Relaxed structures from a DFT study of Cu on In's site in InP (F-43m)

They can include metastable forms and reference structures, such as a clean host or a free molecule. Learned potentials proposed many of the starting structures, and made any amorphous part.

A periodic cell (CuIn127P128, net moment 2 μB), relaxed in r2SCAN:
256
Lattice="-11.8135 11.8135 11.8135 11.8135 -11.8135 11.8135 11.8135 11.8135 -11.8135" pbc="T T T"
P 13.276 7.428 -7.429
P 10.332 10.346 -7.405
In 5.906 5.907 -5.906
In 11.812 5.936 -5.936
In 8.862 8.869 -5.923
In 8.864 14.759 -5.925
P 7.387 4.432 -4.432
P 13.285 4.449 -4.449
P 19.195 4.427 -4.426
P 4.427 7.378 -4.426
P 10.337 7.393 -4.439
P 7.384 10.337 -4.435
P 4.435 13.29 -4.436
P 10.337 13.287 -4.438
In 5.91 2.955 -2.953
In 11.813 2.965 -2.964
In 17.716 2.95 -2.95
In 8.863 5.913 -2.959
In 14.763 5.913 -2.96
In 5.907 8.858 -2.956
In 11.814 8.866 -2.959
In 2.957 11.814 -2.955
In 8.86 11.815 -2.958
In 5.907 14.77 -2.956
In 2.953 5.894 -2.948
In 2.948 17.738 -2.943
P 7.392 1.478 -1.478
P 13.285 1.483 -1.482
P 19.188 1.472 -1.474
P 4.428 4.417 -1.472
P 10.34 4.436 -1.48
P 16.237 4.432 -1.479
P 1.476 7.377 -1.474
P 7.382 7.382 -1.477
P 13.29 7.388 -1.478
P 4.431 10.336 -1.477
P 10.335 10.338 -1.478
P 1.479 13.291 -1.476
P 7.382 13.292 -1.478
P 4.429 16.25 -1.477
P 1.474 19.221 -1.465
P 1.39 1.339 -1.32
In 5.914 0.002 0.001
In 11.813 0 0
In 17.712 -0.003 0.003
In 2.934 2.906 -0.032
In 20.712 2.888 0.017
In 8.865 2.957 -0.001
In 14.761 2.956 0.002
In 0.002 5.89 0.002
In 5.905 5.899 0
In 11.813 5.913 0.001
In 17.731 5.89 -0.001
In 2.954 8.856 -0.001
In 8.859 8.861 0
In 0 11.814 0
In 5.907 11.813 0.001
In 2.954 14.771 0.002
In -0.003 17.737 0.002
P 1.363 -1.322 1.33
P 22.256 1.318 1.334
P 7.392 -1.478 1.478
P 13.285 -1.481 1.482
P 4.441 1.481 1.474
P 10.341 1.482 1.482
P 16.234 1.478 1.478
P 1.482 4.407 1.464
P 7.391 4.434 1.479
P 13.287 4.437 1.481
P 19.215 4.401 1.468
P 4.43 7.379 1.478
P 10.338 7.389 1.48
P 1.479 10.336 1.477
P 7.383 10.337 1.479
P 4.432 13.292 1.479
P 10.333 13.291 1.478
P 1.476 16.25 1.473
In 2.918 -0.014 2.887
In 20.704 0.016 2.891
In -0.012 2.873 2.869
In 2.95 5.891 2.943
In -0.001 8.856 2.948
In 0 14.772 2.948
In 2.948 17.738 2.946
In 0.008 20.754 2.87
In 11.814 -2.964 2.964
In 17.712 -2.954 2.952
In 5.905 -2.95 2.951
In 8.866 -0.001 2.956
In 14.761 0.001 2.956
In 5.913 2.953 2.951
In 11.812 2.965 2.965
In 17.721 2.95 2.952
In 8.864 5.913 2.96
In 14.765 5.912 2.96
In 5.907 8.858 2.957
In 11.813 8.866 2.96
In -2.957 11.814 2.955
In 2.957 11.813 2.956
In 8.86 11.813 2.959
In 5.907 14.77 2.957
P 7.383 -4.43 4.43
P 13.285 -4.447 4.448
P 19.193 -4.428 4.428
P 4.412 -1.466 4.402
P 10.339 -1.481 4.436
P 16.235 -1.479 4.432
P 1.478 1.467 4.408
P 7.39 1.479 4.432
P 13.287 1.481 4.436
P 19.21 1.467 4.405
P -1.464 4.385 4.385
P 4.433 4.428 4.427
P 10.341 4.448 4.449
P 16.243 4.431 4.431
P -4.426 7.374 4.425
P 1.476 7.374 4.421
P 7.387 7.388 4.438
P 13.29 7.394 4.442
P -1.476 10.335 4.426
P 4.435 10.337 4.437
P 10.337 10.34 4.439
P -4.434 13.29 4.436
P 1.476 13.292 4.427
P 7.385 13.291 4.438
P -1.477 16.252 4.421
P 4.425 16.253 4.425
In 5.906 -5.906 5.907
In 11.814 -5.934 5.935
In 8.861 -2.959 5.912
In 14.763 -2.958 5.912
In 2.948 -2.945 5.888
In -0.001 0 5.888
In 5.896 0.001 5.891
In 11.813 0 5.913
In 17.728 -0.001 5.893
In 2.949 2.945 5.89
In 8.863 2.959 5.912
In 14.765 2.959 5.912
In -5.906 5.907 5.907
In 0 5.877 5.877
In 5.907 5.907 5.907
In 11.812 5.935 5.936
In -2.95 8.854 5.902
In 2.951 8.854 5.902
In 8.862 8.866 5.923
In -5.913 11.814 5.919
In 0 11.813 5.902
In 5.915 11.814 5.922
In -2.951 14.772 5.902
In 2.95 14.773 5.902
In 8.867 14.755 5.928
P 13.281 -7.423 7.425
P 4.425 -4.424 7.374
P 10.336 -4.44 7.393
P 1.476 -1.473 7.376
P 7.376 -1.476 7.376
P 13.289 -1.478 7.388
P 4.429 1.477 7.378
P 10.337 1.479 7.388
P -4.426 4.425 7.374
P 1.476 4.421 7.374
P 7.386 4.437 7.388
P 13.29 4.439 7.393
P -7.382 7.387 7.388
P -1.472 7.364 7.365
P 4.427 7.382 7.382
P 10.346 7.425 7.427
P -4.424 10.334 7.382
P 1.473 10.333 7.378
P 7.396 10.343 7.408
P -7.393 13.285 7.404
P -1.474 13.294 7.378
P 4.423 13.293 7.382
P 10.339 13.277 7.415
In -0.001 8.848 8.849
In 11.839 -8.939 8.941
In 8.866 -5.925 8.871
In 5.906 -2.956 8.857
In 11.814 -2.958 8.866
In 2.953 -0.001 8.856
In 8.855 0 8.858
In -0.001 2.948 8.855
In 5.906 2.955 8.858
In 11.812 2.958 8.866
In -2.951 5.901 8.854
In 2.95 5.901 8.855
In 8.86 5.921 8.866
In -5.903 8.864 8.863
In 5.904 8.859 8.861
In 11.791 8.941 8.942
In -8.889 11.845 8.919
In -2.948 11.815 8.858
In 2.947 11.812 8.858
In 8.893 11.786 8.923
P 10.34 -7.409 10.349
P 7.384 -4.437 10.336
P 4.431 -1.478 10.336
P 10.333 -1.477 10.337
P 1.478 1.476 10.336
P 7.381 1.478 10.336
P -1.477 4.426 10.335
P 4.431 4.432 10.336
P 10.336 4.437 10.34
P -4.425 7.382 10.335
P 1.473 7.377 10.334
P 7.386 7.397 10.343
P -7.376 10.342 10.338
P -1.472 10.331 10.332
P 4.421 10.335 10.336
P 10.427 10.472 10.499
In 2.957 -2.956 11.814
In 8.859 -2.957 11.815
In 0 0 11.814
In 5.906 0 11.814
In -2.959 2.957 11.814
In 2.954 2.953 11.814
In 8.859 2.958 11.813
In -5.919 5.924 11.813
In 0 5.901 11.814
In 5.909 5.915 11.814
In -8.9 8.927 11.828
In -2.948 8.857 11.815
In 2.947 8.857 11.813
In 8.88 8.909 11.787
P 4.437 -4.438 13.291
P 10.337 -4.437 13.287
P 1.479 -1.477 13.292
P 7.381 -1.478 13.292
P 4.43 1.476 13.293
P 10.334 1.478 13.29
P -4.438 4.439 13.291
P 1.474 4.425 13.293
P 7.382 4.434 13.291
P -7.403 7.413 13.281
P -1.474 7.377 13.295
P 4.421 7.38 13.293
P 10.329 7.404 13.279
P 7.37 10.332 13.29
In 8.864 -5.924 14.76
In 5.906 -2.956 14.771
In 2.953 0.001 14.773
In 0 2.948 14.773
In 5.906 2.955 14.77
In -2.952 5.902 14.774
In 2.949 5.901 14.773
In 8.862 5.922 14.758
P 4.428 -1.478 16.252
P 1.476 1.473 16.253
P -1.478 4.42 16.255
P 4.426 4.426 16.251
In 2.946 -2.941 17.742
In 0 0 17.739
In 2.952 2.948 17.736
P 1.476 -1.462 19.229
Cu 0 0.007 23.596

A periodic cell (CuIn127P128, charge -1, net moment 1 μB), relaxed in r2SCAN:
256
Lattice="-11.8135 11.8135 11.8135 11.8135 -11.8135 11.8135 11.8135 11.8135 -11.8135" pbc="T T T"
In 11.815 8.874 -8.866
In 8.875 11.85 -8.876
P 7.386 7.387 -7.387
P 13.287 7.389 -7.389
P 10.336 10.354 -7.392
P 7.382 13.297 -7.383
In 5.906 5.909 -5.907
In 8.863 8.871 -5.915
In 5.908 11.816 -5.909
P 4.429 7.378 -4.429
P 10.338 7.388 -4.437
P 7.383 10.337 -4.43
P 4.423 13.278 -4.423
P 7.378 16.241 -4.426
In 17.726 2.956 -2.955
In 8.86 5.909 -2.958
In 14.766 5.905 -2.958
In 5.9 8.858 -2.955
In 11.814 8.868 -2.962
In 8.859 11.815 -2.956
In 5.901 14.761 -2.952
In 5.9 2.964 -2.948
In 2.923 5.943 -2.923
In 2.948 11.787 -2.949
In 2.95 17.721 -2.95
P 1.469 1.526 -1.469
P 7.383 1.482 -1.478
P 13.289 1.477 -1.478
P 19.225 1.519 -1.465
P 4.427 4.44 -1.482
P 10.339 4.429 -1.482
P 16.241 4.432 -1.478
P 7.385 7.382 -1.478
P 13.287 7.386 -1.482
P 4.401 10.295 -1.465
P 10.337 10.337 -1.478
P 1.472 13.271 -1.473
P 7.37 13.276 -1.473
P 4.424 16.239 -1.474
P 1.474 19.203 -1.475
P 1.368 7.204 -1.368
In -0.001 0.041 0
In 5.885 0.028 0.004
In 11.813 0 0
In 17.741 0.028 -0.003
In 8.859 2.957 0.002
In 14.767 2.957 -0.001
In 2.891 3.054 0.034
Cu 0 5.907 0
In 5.899 5.907 0
In 11.813 5.907 0
In 2.891 8.76 -0.033
In 8.859 8.858 -0.001
In 14.767 8.857 0.002
In -0.001 11.774 0
In 5.885 11.786 -0.003
In 2.947 14.754 -0.001
In 8.85 14.76 -0.001
In -0.001 17.721 0
In 5.899 17.721 0
P 1.368 4.61 1.369
P -1.369 7.204 1.368
P 1.472 -1.457 1.473
P 7.37 -1.462 1.473
P 13.291 -1.476 1.476
P 19.206 -1.46 1.477
P -1.47 1.526 1.469
P 4.401 1.519 1.465
P 10.337 1.477 1.478
P 16.243 1.482 1.478
P 7.385 4.432 1.479
P 13.287 4.429 1.482
P 4.426 7.374 1.483
P 10.339 7.386 1.482
P 16.241 7.382 1.479
P 1.468 10.288 1.469
P 7.383 10.332 1.478
P -1.473 13.271 1.473
P 4.42 13.274 1.477
P 1.474 16.239 1.475
P 7.375 16.24 1.476
P -1.475 19.203 1.475
In 2.948 0.028 2.949
In 17.726 2.964 2.949
In 0.033 3.054 2.892
In -2.924 5.943 2.924
In 2.923 5.871 2.924
In -0.034 8.76 2.891
In 5.9 8.85 2.949
In -2.949 11.787 2.949
In 2.937 11.778 2.938
In -0.002 14.754 2.948
In 11.814 -2.956 2.954
In 5.901 -2.946 2.952
In 17.728 -2.943 2.95
In 8.859 0 2.956
In 14.769 0.001 2.954
In 11.814 2.947 2.963
In 5.9 2.956 2.955
In 8.86 5.905 2.958
In 14.766 5.909 2.958
In 11.811 8.868 2.963
In 8.857 11.813 2.954
In 5.898 14.757 2.95
In -2.951 17.721 2.95
In 2.95 17.72 2.95
P 7.378 -4.427 4.426
P 4.423 -1.464 4.424
P 10.335 -1.481 4.43
P 16.243 -1.477 4.431
P 1.464 1.519 4.402
P 7.383 1.477 4.431
P 13.286 1.463 4.443
P -1.483 4.44 4.427
P 4.429 4.436 4.43
P 10.338 4.427 4.438
P 16.239 4.428 4.435
P -4.43 7.378 4.43
P 1.482 7.374 4.427
P 7.387 7.387 4.435
P 13.288 7.388 4.438
P -1.465 10.295 4.402
P 4.43 10.331 4.431
P 10.34 10.352 4.443
P -4.424 13.278 4.424
P 1.476 13.274 4.421
P 7.382 13.291 4.431
P -1.475 16.239 4.425
P 4.426 16.241 4.427
In 5.906 -5.908 5.907
In 11.813 -5.906 5.915
In 8.864 -2.963 5.913
In 14.768 -2.956 5.913
In 2.952 -2.946 5.902
In 0.003 0.028 5.886
In 5.908 -0.002 5.909
In 11.817 -0.027 5.928
In 8.863 2.944 5.915
In 14.765 2.947 5.912
In -2.949 2.964 5.901
In 2.954 2.956 5.901
In -5.907 5.909 5.907
In -0.001 5.907 5.899
In 5.906 5.906 5.907
In 11.813 5.907 5.914
In -2.955 8.858 5.901
In 2.948 8.85 5.901
In 8.861 8.867 5.912
In -5.909 11.816 5.909
In -0.004 11.786 5.886
In 5.904 11.812 5.905
In -2.953 14.761 5.902
In 2.949 14.757 5.899
In -0.001 17.721 5.9
P 7.383 -7.378 7.384
P 13.296 -7.374 7.387
P 4.425 -4.427 7.379
P 10.33 -4.439 7.387
P 1.473 -1.462 7.371
P 7.382 -1.483 7.383
P 13.278 -1.518 7.412
P -1.478 1.482 7.384
P 4.43 1.477 7.383
P 10.336 1.46 7.393
P 1.478 4.432 7.386
P 7.387 4.428 7.387
P 13.287 4.425 7.389
P -7.388 7.387 7.387
P -1.479 7.382 7.386
P 4.435 7.387 7.388
P 10.339 7.389 7.389
P -4.431 10.337 7.383
P 1.477 10.332 7.384
P 7.389 10.35 7.39
P -7.383 13.297 7.383
P -1.474 13.276 7.371
P 4.43 13.291 7.383
P -4.426 16.241 7.379
P 1.475 16.24 7.376
In 11.78 -8.76 8.923
In 8.889 -5.942 8.89
In 11.846 -3.053 8.923
In 5.912 -2.963 8.865
In 2.955 0 8.86
In 8.875 -0.036 8.876
In 5.914 2.944 8.864
In 11.815 2.94 8.866
In 0.001 2.957 8.86
In -2.958 5.909 8.861
In 2.957 5.905 8.861
In 8.863 5.906 8.864
In -5.915 8.871 8.864
In -0.002 8.857 8.86
In 5.911 8.867 8.862
In 11.811 8.874 8.866
In -2.956 11.815 8.86
In 2.953 11.813 8.858
In 8.864 11.841 8.865
In -8.876 11.85 8.876
In -0.002 14.76 8.851
P 7.386 -4.439 10.331
P 4.43 -1.481 10.336
P 10.344 -1.526 10.345
P 1.478 1.477 10.338
P 7.392 1.46 10.337
P -1.482 4.429 10.339
P 4.437 4.427 10.338
P 10.338 4.425 10.339
P -4.438 7.387 10.338
P 1.481 7.386 10.339
P 7.389 7.389 10.339
P -1.479 10.337 10.338
P -7.393 10.354 10.337
P 4.442 10.352 10.341
P 10.34 10.357 10.341
P 10.445 -7.203 10.446
In 8.922 -8.76 11.781
In 5.914 -5.906 11.814
In 8.922 -3.053 11.847
In -0.001 0 11.814
In 5.927 -0.027 11.817
In 2.962 2.947 11.815
In 8.865 2.94 11.815
In -0.001 5.907 11.814
In 5.913 5.907 11.814
In -8.867 8.874 11.815
In -2.963 8.867 11.815
In 2.962 8.867 11.812
In 8.865 8.874 11.812
P 7.386 -7.374 13.297
P 1.475 -1.476 13.292
P 7.411 -1.518 13.279
P -1.479 1.477 13.29
P 4.442 1.463 13.287
P 1.481 4.429 13.288
P 7.389 4.425 13.288
P -7.39 7.389 13.288
P -1.482 7.386 13.288
P 4.437 7.388 13.289
In 5.912 -2.956 14.769
In 2.953 0.001 14.77
In 5.911 2.947 14.766
In -0.002 2.957 14.768
In -2.958 5.905 14.767
In 2.957 5.909 14.767
P 4.43 -1.477 16.244
P 1.477 1.482 16.244
P -1.479 4.432 16.242
P 4.435 4.428 16.24
P 1.478 7.382 16.242
In 2.949 -2.943 17.729
In -0.004 0.028 17.742
In -2.955 2.956 17.726
In 2.948 2.964 17.727
P 1.476 -1.46 19.206
P -1.465 1.519 19.226

A periodic cell (CuIn127P128, charge -2), relaxed in r2SCAN:
256
Lattice="-11.8135 11.8135 11.8135 11.8135 -11.8135 11.8135 11.8135 11.8135 -11.8135" pbc="T T T"
In 11.821 8.863 -8.863
In 8.859 11.814 -8.86
P 7.381 7.383 -7.382
P 13.295 7.387 -7.382
P 10.338 10.336 -7.383
P 7.381 13.291 -7.382
In 5.906 5.904 -5.901
In 11.819 5.91 -5.906
In 8.861 8.858 -5.904
P 7.381 4.427 -4.424
P 13.289 4.43 -4.427
P 10.335 7.379 -4.425
P 7.381 10.336 -4.43
In 17.719 2.959 -2.956
In 14.771 5.912 -2.958
In 11.819 8.86 -2.956
In 8.859 11.814 -2.953
In 5.9 14.767 -2.956
In 5.922 2.937 -2.929
In 11.813 2.954 -2.937
In 2.958 5.902 -2.948
In 8.866 5.891 -2.937
In 5.906 8.855 -2.95
P 1.482 1.478 -1.473
P 13.27 1.467 -1.457
P 19.194 1.478 -1.476
P 4.433 4.427 -1.473
P 10.326 4.411 -1.457
P 16.24 4.43 -1.475
P 7.381 7.378 -1.473
P 13.289 7.381 -1.475
P 4.424 10.338 -1.481
P 10.337 10.335 -1.476
P 7.382 13.292 -1.477
P 4.43 16.246 -1.476
P 1.478 19.198 -1.476
P 7.387 1.473 -1.45
In 0.008 -0.003 0.003
In 17.711 0.003 0.003
In 2.976 2.937 0.017
In 14.751 2.954 0
In 0.005 5.904 0
In 5.922 5.883 0.017
In 11.813 5.891 0
In 2.956 8.855 0
In 8.862 8.852 0.003
In 5.903 11.812 -0.002
In 2.949 14.767 -0.005
In 5.98 -0.054 0.075
In 11.738 0.055 0.075
In 8.914 2.879 0.075
P 1.485 -1.475 1.479
P 13.263 -1.473 1.481
P 19.194 -1.477 1.476
P -1.476 1.477 1.477
P 4.456 1.473 1.481
P 16.234 1.475 1.479
P 1.482 4.427 1.476
P 7.387 4.404 1.481
P 13.27 4.411 1.487
P -1.477 7.383 1.475
P 4.433 7.378 1.476
P 10.335 7.375 1.479
P 16.238 7.379 1.479
P 1.476 10.336 1.475
P 7.382 10.335 1.477
P -1.477 13.291 1.475
P 4.429 13.292 1.476
P 1.481 16.249 1.478
P -1.476 19.197 1.476
P 7.524 -1.335 1.618
P 10.195 1.336 1.618
In 5.98 -2.879 2.899
In 11.738 2.879 2.899
In 14.751 5.891 2.947
In 2.968 17.736 2.947
In 17.711 -2.951 2.957
In 11.739 -2.879 3.008
In 2.983 0 2.954
Cu 8.859 0 2.954
In 14.736 0 2.954
In 5.98 2.879 3.008
In 0.008 2.951 2.957
In 17.711 2.951 2.951
In -2.954 5.907 2.954
In 2.968 5.891 2.961
In 8.859 5.877 2.954
In 0.002 8.858 2.956
In 5.908 8.852 2.957
In 11.81 8.852 2.951
In -2.954 11.814 2.954
In 2.953 11.814 2.954
In 8.859 11.814 2.954
In 0.002 14.77 2.952
In 5.908 14.776 2.951
In -2.954 17.72 2.954
P 10.195 -1.335 4.289
P 7.524 1.336 4.289
P 7.387 -4.404 4.426
P 13.27 -4.411 4.42
P 4.456 -1.472 4.426
P 16.234 -1.475 4.429
P 1.485 1.475 4.429
P 13.263 1.473 4.426
P -1.476 4.43 4.431
P 4.449 4.411 4.42
P 10.332 4.404 4.426
P 16.237 4.427 4.432
P -4.431 7.383 4.432
P 1.481 7.379 4.429
P 7.384 7.375 4.429
P 13.286 7.378 4.432
P -1.477 10.336 4.432
P 4.429 10.335 4.431
P 10.337 10.335 4.431
P -4.431 13.291 4.432
P 1.476 13.291 4.432
P 7.382 13.292 4.431
P -1.477 16.244 4.432
P 4.433 16.25 4.432
In 8.914 -2.879 5.833
In 11.738 -0.054 5.833
In 5.98 0.055 5.833
In 8.805 2.879 5.833
In 5.922 -5.883 5.891
In 11.813 -5.891 5.908
In 14.75 -2.954 5.908
In 2.976 -2.937 5.891
In 0.008 0.003 5.905
In 17.711 -0.003 5.905
In 14.742 2.937 5.891
In -2.956 2.956 5.91
In 2.968 2.954 5.908
In -0.001 5.91 5.913
In 5.905 5.891 5.908
In 11.796 5.883 5.891
In 17.714 5.904 5.907
In -2.957 8.863 5.916
In 2.949 8.86 5.913
In 8.856 8.852 5.905
In 14.763 8.855 5.907
In -5.905 11.811 5.916
In -0.003 11.817 5.916
In 5.903 11.816 5.91
In -2.951 14.765 5.916
In 2.956 14.773 5.907
P 7.381 -7.377 7.38
P 13.289 -7.381 7.383
P 4.433 -4.426 7.38
P 10.326 -4.411 7.364
P 16.24 -4.429 7.383
P 1.482 -1.478 7.38
P 7.387 -1.473 7.357
P 13.27 -1.467 7.364
P -1.476 1.477 7.384
P 4.449 1.467 7.364
P 10.332 1.473 7.357
P 16.237 1.478 7.38
P -4.429 4.435 7.389
P 1.478 4.429 7.383
P 7.393 4.411 7.364
P 13.286 4.427 7.38
P -7.383 7.384 7.386
P -1.476 7.387 7.39
P 4.43 7.381 7.383
P 10.337 7.378 7.38
P -4.429 10.339 7.393
P 1.472 10.336 7.39
P 7.382 10.335 7.384
P -7.381 13.292 7.39
P -1.479 13.289 7.393
P 4.424 13.289 7.389
In 8.866 -5.891 8.845
In 11.813 -2.954 8.845
In 5.922 -2.937 8.837
In 2.968 0.007 8.845
In 8.859 0 8.83
In 14.75 -0.007 8.845
In 11.796 2.937 8.837
In 5.905 2.954 8.845
In 8.853 5.891 8.845
In 11.818 -8.86 8.864
In -0.001 2.959 8.864
In -2.961 5.922 8.876
In 2.948 5.912 8.865
In 14.761 5.902 8.856
In -5.908 8.86 8.876
In -0.017 8.877 8.884
In 5.9 8.86 8.864
In 11.813 8.855 8.857
In -8.845 11.807 8.876
In -2.954 11.814 8.891
In 2.937 11.821 8.876
In 8.859 11.814 8.861
P 10.335 -7.378 10.332
P 7.381 -4.426 10.331
P 13.289 -4.429 10.335
P 4.433 -1.478 10.331
P 10.335 -1.475 10.328
P 1.481 1.475 10.332
P 7.384 1.475 10.328
P 13.286 1.478 10.331
P -1.476 4.436 10.341
P 4.43 4.429 10.335
P 10.337 4.427 10.331
P 1.472 7.387 10.341
P 7.384 7.379 10.332
P 4.423 10.336 10.341
P 10.338 10.336 10.337
P -4.421 7.403 10.357
P -7.365 10.347 10.357
P -1.481 10.341 10.364
In 8.861 -8.857 11.811
In 5.906 -5.903 11.808
In 2.956 -2.953 11.808
In 8.862 -2.951 11.806
In 0.002 0.002 11.811
In 5.908 0.003 11.806
In 11.81 -0.003 11.805
In -2.957 2.962 11.816
In 2.949 2.959 11.814
In 8.857 2.951 11.805
In -5.908 5.923 11.813
In -0.017 5.931 11.83
In 5.9 5.91 11.814
In 11.813 5.904 11.808
In -8.845 8.86 11.813
In 2.929 8.877 11.83
In 8.857 8.858 11.811
In -3.009 8.935 11.888
P 7.381 -7.383 13.29
P 1.476 -1.478 13.29
P 7.382 -1.477 13.289
P -1.477 1.479 13.29
P 4.429 1.477 13.289
P -4.429 4.439 13.292
P 1.472 4.436 13.289
P 7.382 4.43 13.289
P -7.365 7.403 13.301
P -1.482 7.41 13.295
P 4.423 7.387 13.289
In 5.903 -2.956 14.766
In 2.953 0 14.767
In -0.003 2.962 14.77
In 5.903 2.956 14.769
In -2.954 5.937 14.767
In 2.937 5.922 14.774
P 4.429 -1.477 16.246
P 1.476 1.479 16.245
P -1.479 4.439 16.243
P 4.424 4.435 16.243
In 0.002 -0.002 17.723
In -2.951 2.962 17.718
In 2.956 2.954 17.726
P 1.481 -1.475 19.202
P -1.477 1.479 19.198
